Relaxed structures: PtGa with Ni on 2 of 12 Pt sites

The cell and atoms relaxed within their starting symmetry. The learned potential PET-MAD chose the sites of any additives.

The crystal (Ga12Ni2Pt10), relaxed in r2SCAN:
24
Lattice="6.9046 -0.0029 0.0012 -3.4548 5.9813 0.0002 0.0014 0.0011 8.4506" pbc="T T T"
Pt 3.428 3.969 0.495
Ga 3.435 0.03 0.823
Pt 5.875 0.576 1.72
Pt 1.762 1.798 1.697
Pt -0.704 3.603 1.711
Ga 1.677 4.258 2.545
Ga 4.106 2.309 2.557
Ga -2.331 5.387 2.555
Ni 0 5.967 3.323
Ga 0.004 1.991 3.609
Pt 2.486 2.498 4.527
Pt -1.71 3.867 4.498
Pt 2.686 5.55 4.504
Ga 0.624 4.38 5.346
Ga 1.765 0.26 5.42
Ga 4.533 1.345 5.382
Pt 0.039 2.002 6.179
Ga 3.431 3.947 6.406
Pt -1.004 4.624 7.349
Ni 2.717 1.568 7.359
Pt 1.687 5.855 7.356
Ga 0.673 0.394 8.176
Ga 5.143 2.265 8.178
Ga 1.094 3.313 8.161
